Relaxed surfaces of Fe6CoAl (P4/mmm)

Miller indices refer to the conventional cell with roughly a = 4.0 Å, c = 5.8 Å. A slab's termination, or an adsorbate's site, needn't be the most stable one. Unless it was free, the lattice is the bulk crystal's, which may come from another functional.

A (001) slab (2 Al, 2 Co and 12 Fe atoms, net moment 33.8 μB), relaxed in RPBE with the first 10 atoms held:
16
Lattice="4.0519 0 0 0 4.0519 0 0 0 24.4396" pbc="T T F"
Fe 2.026 0 5.823
Fe 0 2.026 5.823
Co 0 0 7.2
Fe 2.026 2.026 7.229
Fe 2.026 0 8.661
Fe 0 2.026 8.661
Fe 0 0 10.2
Al 2.026 2.026 10.2
Fe 2.026 0 11.739
Fe 0 2.026 11.739
Co 0 0 13.128
Fe 2.026 2.026 13.149
Fe 2.026 0 14.599
Fe 0 2.026 14.599
Fe 0 0 15.981
Al 2.026 2.026 16.071

A (001) slab with H added as an adsorbate (4 Al, 4 Co, 24 Fe and 1 H atoms, net moment 66.9 μB), relaxed in RPBE with the first 20 atoms held:
33
Lattice="4.0519 4.0519 0 -4.0519 4.0519 0 0 0 24.4396" pbc="T T F"
Al -2.026 2.026 5.847
Al 2.026 2.026 5.847
Fe 0 0 5.936
Fe 0 4.052 5.936
Fe 0 2.026 7.323
Fe -2.026 4.052 7.323
Fe 2.026 4.052 7.323
Fe 0 6.078 7.323
Co 0 0 8.78
Fe -2.026 2.026 8.78
Fe 2.026 2.026 8.78
Co 0 4.052 8.78
Fe 0 2.026 10.2
Fe -2.026 4.052 10.2
Fe 2.026 4.052 10.2
Fe 0 6.078 10.2
Fe 0 0 11.739
Al -2.026 2.026 11.739
Al 2.026 2.026 11.739
Fe 0 4.052 11.739
Fe 0.015 2.026 13.273
Fe 2.017 4.045 13.274
Fe -2.035 4.058 13.274
Fe 0.003 6.078 13.276
Fe -2.007 2.026 14.688
Co -0.02 4.051 14.71
Co 4.032 4.053 14.71
Fe -2.011 6.078 14.728
Fe 0.06 2.026 16.124
Fe -2.141 4.023 16.123
Fe 1.911 4.08 16.123
Fe 0.149 6.078 16.112
H 1.904 2.026 16.502

A (001) slab with H added as an adsorbate (4 Al, 4 Co, 24 Fe and 1 H atoms, net moment 67 μB), relaxed in RPBE with the first 20 atoms held:
33
Lattice="4.0519 4.0519 0 -4.0519 4.0519 0 0 0 24.4396" pbc="T T F"
Al -2.026 2.026 5.847
Al 2.026 2.026 5.847
Fe 0 0 5.936
Fe 0 4.052 5.936
Fe 0 2.026 7.323
Fe -2.026 4.052 7.323
Fe 2.026 4.052 7.323
Fe 0 6.078 7.323
Co 0 0 8.78
Fe -2.026 2.026 8.78
Fe 2.026 2.026 8.78
Co 0 4.052 8.78
Fe 0 2.026 10.2
Fe -2.026 4.052 10.2
Fe 2.026 4.052 10.2
Fe 0 6.078 10.2
Fe 0 0 11.739
Al -2.026 2.026 11.739
Al 2.026 2.026 11.739
Fe 0 4.052 11.739
Fe 0.002 2.027 13.278
Fe -2.025 4.054 13.278
Fe 2.016 4.059 13.273
Fe 0.007 6.068 13.273
Fe -2.01 2.041 14.699
Fe 2.037 2.037 14.678
Co -0.018 4.034 14.738
Co 4.037 4.037 14.697
Fe 1.967 4.119 16.102
Fe 0.067 6.019 16.102
Fe 0.077 1.934 16.152
Fe -2.118 4.129 16.152
H 1.007 1.007 17.274

A (001) slab with H added as an adsorbate (4 Al, 4 Co, 24 Fe and 1 H atoms, net moment 67.5 μB), relaxed in RPBE with the first 20 atoms held:
33
Lattice="4.0519 4.0519 0 -4.0519 4.0519 0 0 0 24.4396" pbc="T T F"
Al -2.026 2.026 5.847
Al 2.026 2.026 5.847
Fe 0 0 5.936
Fe 0 4.052 5.936
Fe 0 2.026 7.323
Fe -2.026 4.052 7.323
Fe 2.026 4.052 7.323
Fe 0 6.078 7.323
Co 0 0 8.78
Fe -2.026 2.026 8.78
Fe 2.026 2.026 8.78
Co 0 4.052 8.78
Fe 0 2.026 10.2
Fe -2.026 4.052 10.2
Fe 2.026 4.052 10.2
Fe 0 6.078 10.2
Fe 0 0 11.739
Al -2.026 2.026 11.739
Al 2.026 2.026 11.739
Fe 0 4.052 11.739
Fe 0 2.006 13.271
Fe -2.046 4.052 13.271
Fe 2.046 4.052 13.271
Fe 0 6.098 13.271
Fe -2.026 2.026 14.687
Fe 2.026 2.026 14.687
Co 0 4.052 14.692
Co 0 0 14.794
Fe 0 2.12 16.125
Fe -1.932 4.052 16.125
Fe 1.932 4.052 16.125
Fe 0 5.984 16.125
H 0 0 16.506

A (001) slab (4 Al, 4 Co and 24 Fe atoms, net moment 67.2 μB), relaxed in RPBE with the first 20 atoms held:
32
Lattice="4.0519 4.0519 0 -4.0519 4.0519 0 0 0 24.4396" pbc="T T F"
Al -2.026 2.026 5.847
Al 2.026 2.026 5.847
Fe 0 0 5.936
Fe 0 4.052 5.936
Fe 0 2.026 7.323
Fe -2.026 4.052 7.323
Fe 2.026 4.052 7.323
Fe 0 6.078 7.323
Co 0 0 8.78
Fe -2.026 2.026 8.78
Fe 2.026 2.026 8.78
Co 0 4.052 8.78
Fe 0 2.026 10.2
Fe -2.026 4.052 10.2
Fe 2.026 4.052 10.2
Fe 0 6.078 10.2
Fe 0 0 11.739
Al -2.026 2.026 11.739
Al 2.026 2.026 11.739
Fe 0 4.052 11.739
Fe 0.005 2.026 13.274
Fe -2.032 4.052 13.274
Fe 2.02 4.052 13.274
Fe 0.006 6.078 13.275
Fe -2.017 2.026 14.7
Co -0.014 4.051 14.729
Co 4.038 4.052 14.729
Fe -2.019 6.078 14.698
Fe 0.07 2.026 16.116
Fe -2.102 4.052 16.114
Fe 1.95 4.052 16.114
Fe 0.072 6.078 16.116

A (112) slab (6 Al, 6 Co and 36 Fe atoms, net moment 106.4 μB), relaxed in r2SCAN:
48
Lattice="5.751 0 0 0 8.1212 0 0 0 24.3765" pbc="T T F"
Al 2.875 4.1 6.998
Fe 1.534 1.955 7.112
Fe 4.217 1.955 7.112
Fe 0 0.075 7.176
Fe 0 4.02 7.158
Fe 1.397 6.157 7.188
Fe 4.354 6.157 7.188
Co 2.875 8.087 7.252
Al 0 2.035 9.139
Fe 2.875 6.062 9.142
Fe 1.42 8.071 9.125
Fe 4.331 8.071 9.125
Fe 2.875 2.016 9.168
Fe 1.445 4.083 9.153
Fe 4.306 4.083 9.153
Co 0 6.075 9.157
Fe 1.45 6.018 11.133
Fe 4.301 6.018 11.133
Fe 1.431 2.045 11.228
Fe 4.32 2.045 11.228
Fe 0 4.039 11.163
Co 2.875 4.029 11.164
Fe 0 8.093 11.194
Al 2.875 8.096 11.184
Fe 1.444 3.992 13.148
Fe 4.307 3.992 13.148
Fe 1.426 0.019 13.243
Fe 4.325 0.019 13.243
Co 0 2.008 13.212
Fe 2.875 1.998 13.214
Al 0 6.062 13.193
Fe 2.875 6.065 13.183
Fe 1.431 1.954 15.224
Fe 4.32 1.954 15.224
Fe 0 4.021 15.208
Al 2.875 4.002 15.238
Fe 0 8.096 15.235
Co 2.875 8.083 15.219
Fe 1.456 6.088 15.252
Fe 4.295 6.088 15.252
Co 0 6.071 17.125
Fe 2.875 2.017 17.219
Fe 2.875 5.962 17.2
Fe 1.478 8.001 17.189
Fe 4.273 8.001 17.189
Fe 1.342 4.082 17.264
Fe 4.409 4.082 17.264
Al 0 1.937 17.378

A (100) slab (3 Al, 3 Co and 18 Fe atoms, net moment 53 μB), relaxed in r2SCAN with the first 8 atoms held:
24
Lattice="4.0666 0 0 0 5.7341 0 0 0 24.3064" pbc="T T F"
Fe 0 0 11.137
Fe 2.033 1.494 11.137
Co 0 2.867 11.137
Fe 2.033 4.24 11.137
Al 2.033 0 13.17
Fe 0 1.494 13.17
Fe 2.033 2.867 13.17
Fe 0 4.24 13.17
Fe 2.033 1.507 7.036
Fe 2.033 4.227 7.036
Fe 0 0 7.193
Co 0 2.867 7.191
Al 2.033 0 9.093
Fe 0 1.48 9.107
Fe 2.033 2.867 9.089
Fe 0 4.254 9.107
Fe 0 0 15.174
Fe 2.033 1.482 15.22
Co 0 2.867 15.177
Fe 2.033 4.252 15.22
Fe 0 1.494 17.123
Fe 0 4.24 17.123
Fe 2.033 2.867 17.236
Al 2.033 0 17.346

A (312) slab (9 Al, 9 Co and 54 Fe atoms, net moment 162.1 μB), relaxed in r2SCAN:
72
Lattice="8.1212 0 0 -0.0239 9.9512 0 0 0 23.5759" pbc="T T F"
Fe 1.997 2.474 7.066
Al 6.07 4.847 7.119
Fe 6.136 2.327 7.227
Fe 1.899 7.343 7.167
Fe 6.226 7.337 7.228
Fe 2.033 9.927 7.24
Fe 6.064 9.865 7.166
Co 1.977 4.921 7.327
Al 4.052 8.374 8.149
Fe 8.096 0.841 8.236
Fe 4.039 3.346 8.193
Fe 4.026 5.847 8.214
Fe 8.094 5.9 8.211
Fe 4.117 0.927 8.253
Fe 0.013 3.343 8.302
Co 0.007 8.329 8.297
Fe 2.025 6.644 9.432
Fe 6.107 9.169 9.407
Al 2.032 1.645 9.463
Co 6.107 1.673 9.469
Fe 6.042 4.121 9.487
Fe 2.089 4.167 9.455
Fe 6.079 6.648 9.486
Fe 2.006 9.089 9.459
Fe 0.014 0.009 10.616
Fe 4.074 0.028 10.619
Fe 4.106 2.551 10.571
Al -0.003 4.987 10.627
Co 4.067 5.001 10.599
Fe 0.041 7.503 10.606
Fe 4.008 7.459 10.619
Fe 8.093 2.465 10.653
Fe 1.996 0.801 11.817
Fe 6.15 0.867 11.762
Fe 2.036 3.328 11.788
Fe 6.097 3.328 11.788
Fe 6.044 5.79 11.814
Fe 2.076 5.856 11.758
Co 2.024 8.304 11.788
Al 6.085 8.304 11.788
Al 4.076 1.67 12.949
Fe 4.1 4.192 12.923
Co 0.006 1.655 12.977
Fe 8.088 4.106 13.005
Fe -0.001 6.629 12.957
Fe 4.058 6.648 12.96
Fe 0.04 9.149 12.957
Fe 4.008 9.105 12.97
Fe 2.048 0.013 14.144
Fe 6.115 0.009 14.09
Fe 1.983 2.49 14.121
Fe 6.152 2.535 14.089
Al 2.04 5.012 14.113
Co 6.087 4.984 14.107
Fe 2.043 7.519 14.117
Fe 6.063 7.44 14.169
Fe 4.06 3.314 15.273
Fe 8.077 5.73 15.323
Fe 4.098 5.816 15.339
Co 4.042 8.28 15.278
Fe 0.046 0.81 15.362
Fe 4.1 0.757 15.365
Fe 0.034 3.311 15.383
Al -0.003 8.234 15.426
Co 2.095 1.736 16.249
Fe 6.057 4.33 16.349
Fe 2.016 6.681 16.336
Fe 5.944 9.271 16.348
Fe 6.106 6.743 16.41
Fe 2.15 9.265 16.409
Al 6.123 1.81 16.456
Fe 2.076 4.183 16.51

A (111) slab (5 Al, 5 Co and 30 Fe atoms, net moment 89.2 μB), relaxed in r2SCAN with the first 16 atoms held:
40
Lattice="5.751 0 0 2.8755 6.4147 0 0 0 26.3225" pbc="T T F"
Al 2.875 2.548 10.926
Fe 5.751 2.548 10.926
Fe 1.438 0.568 11.541
Fe 4.313 0.568 11.541
Fe 2.875 5.111 12.211
Co 5.751 5.111 12.211
Fe 4.313 3.238 12.88
Fe 7.189 3.238 12.88
Fe 2.875 1.259 13.496
Al 5.751 1.259 13.496
Fe 4.313 5.694 14.112
Fe 7.189 5.694 14.112
Co 2.875 3.822 14.781
Fe 5.751 3.822 14.781
Fe 1.438 1.949 15.451
Fe 4.313 1.949 15.451
Fe 5.751 1.397 7.156
Co 2.875 1.237 7.257
Fe 4.259 5.859 7.769
Fe 7.243 5.859 7.769
Al 5.751 3.848 8.233
Fe 2.875 3.817 8.356
Fe 1.415 1.886 8.972
Fe 4.336 1.886 8.972
Co 2.875 6.397 9.665
Fe 5.751 6.392 9.66
Fe 4.323 4.509 10.283
Fe 7.179 4.509 10.283
Fe 2.875 6.395 16.065
Al 5.751 6.4 16.104
Fe 4.3 4.422 16.695
Fe 7.202 4.422 16.695
Co 5.751 2.53 17.301
Fe 2.875 2.497 17.365
Fe 1.356 0.684 18.058
Fe 4.395 0.684 18.058
Fe 5.751 5.063 18.577
Al 2.875 5.059 18.758
Fe 4.403 3.04 19.144
Fe 7.099 3.04 19.144

A (213) slab (8 Al, 8 Co and 48 Fe atoms, net moment 143.1 μB), relaxed in r2SCAN with the first 24 atoms held:
64
Lattice="8.1212 0 0 2.0363 8.8622 0 0 0 24.5974" pbc="T T F"
Fe 6.121 6.058 10.364
Al 4.049 7.467 10.652
Co 8.109 7.467 10.652
Fe 8.061 0.014 10.94
Fe 6.121 8.857 11.023
Fe 2.012 1.404 11.311
Fe 6.073 1.404 11.311
Fe 8.061 2.813 11.599
Fe 4.085 2.793 11.681
Al 2.012 4.203 11.969
Co 6.073 4.203 11.969
Fe 4.085 5.592 12.34
Fe 8.061 5.612 12.257
Fe 2.012 7.002 12.628
Fe 6.073 7.002 12.628
Fe 8.061 8.411 12.916
Fe 4.085 8.391 12.999
Co 4.037 0.938 13.287
Al 8.097 0.938 13.287
Fe 6.025 2.348 13.575
Fe 2.049 2.328 13.658
Fe 4.037 3.738 13.946
Fe 8.097 3.738 13.946
Fe 6.025 5.147 14.234
Fe 8.082 0.994 7.254
Fe 2.058 2.323 7.429
Fe 6.073 2.388 7.473
Fe 8.186 3.69 7.744
Fe 3.977 3.916 7.788
Al 6.148 5.184 7.946
Co 1.984 5.124 8.15
Fe 3.998 6.479 8.291
Fe 8.175 6.568 8.392
Fe 2.064 7.887 8.727
Fe 6.062 7.912 8.725
Fe 6.149 0.405 8.999
Fe 1.932 0.467 8.982
Al 4.057 1.79 9.215
Co 8.099 1.88 9.378
Fe 2.003 3.255 9.631
Fe 6.087 3.27 9.691
Fe 4.043 4.697 10.029
Fe 8.105 4.666 9.996
Fe 1.97 6.086 10.312
Fe 2.048 5.153 14.301
Co 4.038 6.541 14.591
Al 8.081 6.524 14.606
Fe 2.027 7.918 14.946
Fe 6.042 7.95 14.877
Fe 2.011 0.491 15.247
Fe 6.044 0.49 15.34
Fe 3.958 1.925 15.626
Fe 8.157 1.938 15.67
Co 2.019 3.312 15.863
Al 6.043 3.243 15.997
Fe 3.988 4.7 16.196
Fe 8.152 4.58 16.253
Fe 1.939 6.067 16.513
Fe 6.1 6.08 16.49
Fe 3.984 7.451 16.814
Fe 8.159 7.45 16.975
Co 2.081 8.841 17.035
Al 6.081 8.839 17.198
Fe 1.948 1.467 17.383

A (212) slab (7 Al, 7 Co and 42 Fe atoms, net moment 125.2 μB), relaxed in r2SCAN with the first 24 atoms held:
56
Lattice="7.0297 0 0 -2.3524 8.7835 0 0 0 24.1865" pbc="T T F"
Fe 1.107 0.296 10.141
Fe 2.325 2.505 10.174
Fe 3.543 4.714 10.206
Co 4.663 6.897 10.174
Fe 5.84 0.623 10.941
Fe -0.07 2.805 10.909
Al 1.149 5.014 10.941
Fe 2.367 7.223 10.974
Fe 3.543 0.949 11.742
Co 4.663 3.132 11.709
Fe -1.246 5.314 11.677
Fe -0.028 7.523 11.709
Fe 4.608 7.824 12.445
Al 1.149 1.249 12.477
Fe 2.367 3.458 12.509
Fe 3.487 5.641 12.477
Fe 5.784 1.549 13.213
Fe -0.028 3.758 13.245
Co 2.311 8.15 13.245
Fe 1.191 5.967 13.277
Fe 3.487 1.875 14.013
Fe 4.608 4.058 13.981
Al -1.204 6.267 14.013
Fe 0.014 8.476 14.045
Fe 1.252 7.82 7.11
Fe 5.989 3.526 7.205
Fe 4.636 1.336 7.27
Co -0.007 5.701 7.343
Al 3.502 3.828 7.779
Fe 2.244 1.638 7.879
Fe 4.724 6.042 7.918
Fe -1.058 8.2 7.896
Co -0.034 1.84 8.64
Fe 1.123 3.972 8.574
Fe 3.556 8.416 8.606
Fe 2.312 6.231 8.663
Al 3.526 0.04 9.419
Fe 4.709 2.245 9.433
Fe 5.851 4.397 9.408
Fe -0.05 6.619 9.42
Co 2.301 4.369 14.745
Fe 3.417 6.553 14.722
Fe 4.645 8.745 14.738
Fe 1.15 2.194 14.812
Fe 4.632 0.357 15.594
Al 5.808 2.591 15.632
Fe 0.045 4.758 15.567
Fe 1.144 6.944 15.607
Co 2.287 0.634 16.197
Fe 4.634 5.032 16.237
Fe 3.368 2.809 16.287
Fe -1.181 7.289 16.361
Fe 2.278 5.155 16.935
Fe 0.001 0.76 16.953
Fe 1.023 3.072 17.007
Al 3.397 7.405 17.06

A (211) slab (7 Al, 7 Co and 42 Fe atoms, net moment 125.4 μB), relaxed in r2SCAN with the first 22 atoms held:
56
Lattice="7.0297 0 0 -2.3248 7.7813 0 0 0 26.2383" pbc="T T F"
Al 5.853 1.774 10.952
Co 4.691 5.664 10.952
Fe 3.459 1.096 11.367
Fe 2.395 4.928 11.404
Fe 1.162 0.36 11.819
Fe 0 4.25 11.819
Fe 4.635 3.573 12.234
Fe 3.571 7.404 12.271
Co 2.339 2.836 12.686
Al 1.176 6.727 12.686
Fe 0.042 2.1 13.137
Fe -1.218 6.05 13.101
Fe 4.677 1.422 13.553
Fe 3.515 5.313 13.553
Fe 2.283 0.745 13.968
Fe 1.218 4.576 14.004
Co 7.016 0.008 14.419
Al 5.853 3.899 14.419
Fe 3.459 3.222 14.835
Fe 2.395 7.053 14.871
Fe 1.162 2.485 15.286
Fe 0 6.376 15.286
Fe 1.416 0.483 7.186
Al 3.666 7.44 7.5
Co 4.801 3.549 7.664
Fe 2.457 2.721 7.979
Fe 1.205 6.97 7.98
Fe -1.15 6.064 8.329
Fe 0.013 2.099 8.408
Fe 4.608 1.412 8.705
Fe 3.541 5.264 8.778
Al 1.122 4.609 9.081
Co 2.341 0.734 9.29
Fe 5.814 3.946 9.651
Fe -2.278 7.752 9.694
Fe 3.508 3.18 10.088
Fe 2.354 7.076 10.107
Fe 1.193 2.498 10.533
Fe -0.032 6.369 10.492
Fe 5.878 1.759 15.733
Fe 4.65 5.7 15.721
Co 2.343 4.96 16.143
Al 3.483 1.058 16.154
Fe 1.101 0.366 16.579
Fe 0.032 4.242 16.601
Fe 4.711 3.559 17.003
Fe 3.467 7.447 17.027
Fe 2.343 2.882 17.5
Fe 1.198 6.675 17.491
Co 0.001 2.117 17.794
Al -1.185 5.974 18.001
Fe 4.731 1.44 18.321
Fe 3.367 5.31 18.253
Fe 2.256 0.675 18.656
Fe 1.036 4.561 18.665
Fe 6.835 0.118 19.052

A (210) slab (6 Al, 6 Co and 36 Fe atoms, net moment 107.6 μB), relaxed in r2SCAN with the first 16 atoms held:
48
Lattice="5.7341 0 0 0 9.0931 0 0 0 24.1424" pbc="T T F"
Al 0 0.909 10.707
Fe 2.867 0.909 10.707
Fe 1.494 5.456 10.707
Fe 4.24 5.456 10.707
Fe 0 3.637 11.617
Co 2.867 3.637 11.617
Fe 1.494 8.184 11.617
Fe 4.24 8.184 11.617
Fe 1.494 1.819 12.526
Fe 4.24 1.819 12.526
Al 0 6.365 12.526
Fe 2.867 6.365 12.526
Fe 0 0 13.435
Co 2.867 0 13.435
Fe 1.494 4.547 13.435
Fe 4.24 4.547 13.435
Fe 1.518 3.573 7.143
Fe 4.216 3.573 7.143
Al 0 8.265 7.117
Fe 2.867 8.255 7.144
Fe 1.496 6.405 7.948
Fe 4.238 6.405 7.948
Fe 0 1.822 8.034
Co 2.867 1.862 8.074
Fe 1.492 0.004 8.889
Fe 4.242 0.004 8.889
Al 0 4.592 8.892
Fe 2.867 4.574 8.858
Fe 1.477 2.74 9.807
Fe 4.257 2.74 9.807
Fe 0 7.258 9.805
Co 2.867 7.264 9.799
Al 0 2.725 14.342
Fe 2.867 2.743 14.339
Fe 1.484 7.311 14.374
Fe 4.25 7.311 14.374
Co 2.867 5.438 15.208
Fe 0 5.464 15.203
Fe 1.483 0.891 15.276
Fe 4.251 0.891 15.276
Fe 1.481 3.66 16.2
Fe 4.253 3.66 16.2
Fe 2.867 8.143 16.266
Al 0 8.193 16.327
Fe 0 1.764 16.944
Co 2.867 1.843 16.895
Fe 1.505 6.164 16.957
Fe 4.229 6.164 16.957

A (114) slab (9 Al, 9 Co and 54 Fe atoms, net moment 161.2 μB), relaxed in r2SCAN:
72
Lattice="5.751 0 0 0 12.852 0 0 0 25.5789" pbc="T T F"
Fe 1.443 12.197 7.186
Fe 4.308 12.197 7.186
Al 2.875 7.67 7.698
Co 0 1.182 7.797
Fe 2.875 1.273 7.768
Fe 0 7.684 7.773
Fe 1.353 3.119 8.259
Fe 4.398 3.119 8.259
Fe 1.413 9.648 8.301
Fe 4.338 9.648 8.301
Al 0 5.174 8.841
Fe 2.875 5.114 8.922
Fe 0 11.537 8.994
Co 2.875 11.523 8.96
Fe 1.455 0.595 9.585
Fe 4.296 0.595 9.585
Fe 1.436 7.07 9.616
Fe 4.315 7.07 9.616
Fe 0 2.557 10.242
Al 2.875 2.579 10.218
Co 0 8.985 10.221
Fe 2.875 8.991 10.214
Fe 1.435 10.871 10.835
Fe 4.316 10.871 10.835
Fe 1.434 4.522 10.885
Fe 4.317 4.522 10.885
Fe 0 6.415 11.504
Co 2.875 6.407 11.502
Al 0 12.826 11.538
Fe 2.875 12.817 11.539
Fe 1.444 8.311 12.075
Fe 4.307 8.311 12.075
Fe 1.443 1.939 12.214
Fe 4.308 1.939 12.214
Co 0 3.837 12.789
Fe 2.875 3.837 12.789
Fe 0 10.264 12.789
Al 2.875 10.264 12.789
Fe 1.443 5.736 13.365
Fe 4.308 5.736 13.365
Fe 1.444 12.216 13.504
Fe 4.307 12.216 13.504
Al 0 7.701 14.04
Fe 2.875 7.71 14.04
Fe 0 1.26 14.075
Co 2.875 1.268 14.077
Fe 1.434 3.153 14.694
Fe 4.317 3.153 14.694
Fe 1.435 9.656 14.744
Fe 4.316 9.656 14.744
Fe 0 5.118 15.337
Al 2.875 5.096 15.361
Co 0 11.542 15.357
Fe 2.875 11.536 15.364
Fe 1.436 0.605 15.963
Fe 4.315 0.605 15.963
Fe 1.455 7.08 15.994
Fe 4.296 7.08 15.994
Fe 0 8.99 16.585
Co 2.875 9.004 16.619
Al 0 2.501 16.738
Fe 2.875 2.561 16.656
Fe 1.353 4.556 17.319
Fe 4.398 4.556 17.319
Fe 1.413 10.879 17.278
Fe 4.338 10.879 17.278
Fe 2.875 6.402 17.811
Co 0 6.493 17.782
Fe 0 12.843 17.806
Al 2.875 0.005 17.881
Fe 1.443 8.33 18.393
Fe 4.308 8.33 18.393

A (113) slab (7 Al, 7 Co and 42 Fe atoms, net moment 125.1 μB), relaxed in r2SCAN with the first 20 atoms held:
56
Lattice="5.751 0 0 2.8755 10.3584 0 0 0 24.8345" pbc="T T F"
Co 2.875 7.156 10.601
Fe 5.751 7.156 10.601
Fe 4.313 9.114 10.949
Fe 7.189 9.114 10.949
Fe 2.875 0.779 11.397
Al 5.751 0.779 11.397
Fe 1.438 2.804 11.845
Fe 4.313 2.804 11.845
Fe 2.875 4.761 12.193
Co 5.751 4.761 12.193
Fe 4.313 6.719 12.541
Fe 7.189 6.719 12.541
Fe 2.875 8.743 12.989
Al 5.751 8.743 12.989
Fe 1.438 0.409 13.437
Fe 4.313 0.409 13.437
Co 2.875 2.367 13.785
Fe 5.751 2.367 13.785
Fe 1.438 4.324 14.133
Fe 4.313 4.324 14.133
Fe 4.316 9.964 7.175
Fe 7.186 9.964 7.175
Co 5.751 1.515 7.543
Fe 2.875 1.599 7.496
Fe 1.36 3.493 7.782
Fe 4.391 3.493 7.782
Al 5.751 5.593 8.116
Fe 2.875 5.509 8.254
Fe 4.293 7.592 8.618
Fe 7.209 7.592 8.618
Fe 2.875 9.539 9.046
Co 5.751 9.523 9.017
Fe 1.454 1.155 9.386
Fe 4.297 1.155 9.386
Al 2.875 3.199 9.796
Fe 5.751 3.179 9.815
Fe 4.319 5.208 10.227
Fe 7.183 5.208 10.227
Al 2.875 6.332 14.595
Fe 5.751 6.351 14.566
Fe 4.297 8.372 15.017
Fe 7.205 8.372 15.017
Co 2.875 10.331 15.354
Fe 5.751 10.335 15.355
Fe 1.442 1.95 15.727
Fe 4.309 1.95 15.727
Al 5.751 3.918 16.242
Fe 2.875 3.967 16.17
Fe 4.412 6.026 16.604
Fe 7.09 6.026 16.604
Co 5.751 8.001 16.848
Fe 2.875 7.88 16.926
Fe 4.274 9.898 17.289
Fe 7.228 9.898 17.289
Fe 5.751 1.56 17.624
Al 2.875 1.558 17.7

A (213) slab (8 Al, 8 Co and 48 Fe atoms, net moment 143 μB), relaxed in r2SCAN with the first 24 atoms held:
64
Lattice="8.1212 0 0 2.0363 8.8622 0 0 0 24.3922" pbc="T T F"
Co 2.024 5.133 10.364
Al 6.085 5.133 10.364
Fe 4.012 6.542 10.652
Fe 8.158 6.523 10.735
Fe 2.024 7.932 11.023
Fe 6.085 7.932 11.023
Fe 1.976 0.479 11.311
Fe 6.121 0.46 11.393
Al 4.049 1.869 11.681
Co 8.109 1.869 11.681
Fe 1.976 3.278 11.969
Fe 6.121 3.259 12.052
Fe 4.049 4.668 12.34
Fe 8.109 4.668 12.34
Fe 1.976 6.077 12.628
Fe 6.121 6.058 12.711
Al 4.049 7.467 12.999
Co 8.109 7.467 12.999
Fe 8.061 0.014 13.287
Fe 6.121 8.857 13.37
Fe 2.012 1.404 13.658
Fe 6.073 1.404 13.658
Fe 8.061 2.813 13.946
Fe 4.085 2.793 14.028
Fe 8.123 0.106 7.239
Fe 6.138 8.841 7.214
Fe 2.124 1.427 7.503
Fe 6.01 1.544 7.458
Al 8.154 2.842 7.646
Co 4.045 2.811 7.856
Fe 6.025 4.157 8.028
Fe 2.09 4.229 8.131
Fe 4.111 5.594 8.38
Fe 8.089 5.569 8.44
Fe 2.097 6.937 8.786
Fe 6.019 7.011 8.774
Al 8.14 8.324 8.909
Co 4.055 8.382 9.024
Fe 4.043 0.922 9.346
Fe 8.136 0.935 9.408
Fe 2.025 2.339 9.719
Fe 6.084 2.357 9.733
Fe 4.015 3.766 10.012
Fe 8.155 3.727 10.061
Al 2.002 4.181 14.32
Co 6.072 4.197 14.302
Fe 8.069 5.607 14.593
Fe 4.081 5.569 14.651
Fe 2.006 6.992 14.947
Fe 6.086 7.008 14.98
Fe 4.067 8.441 15.419
Fe 8.054 8.437 15.403
Co 4.047 0.952 15.578
Al 8.071 0.992 15.659
Fe 5.994 2.38 15.92
Fe 2.082 2.249 15.987
Fe 3.966 3.722 16.25
Fe 8.137 3.761 16.208
Fe 6.015 5.069 16.528
Fe 2.078 5.191 16.642
Co 4.089 6.486 16.792
Al 8.059 6.434 17
Fe 5.967 7.975 17.113
Fe 2.155 7.773 17.153
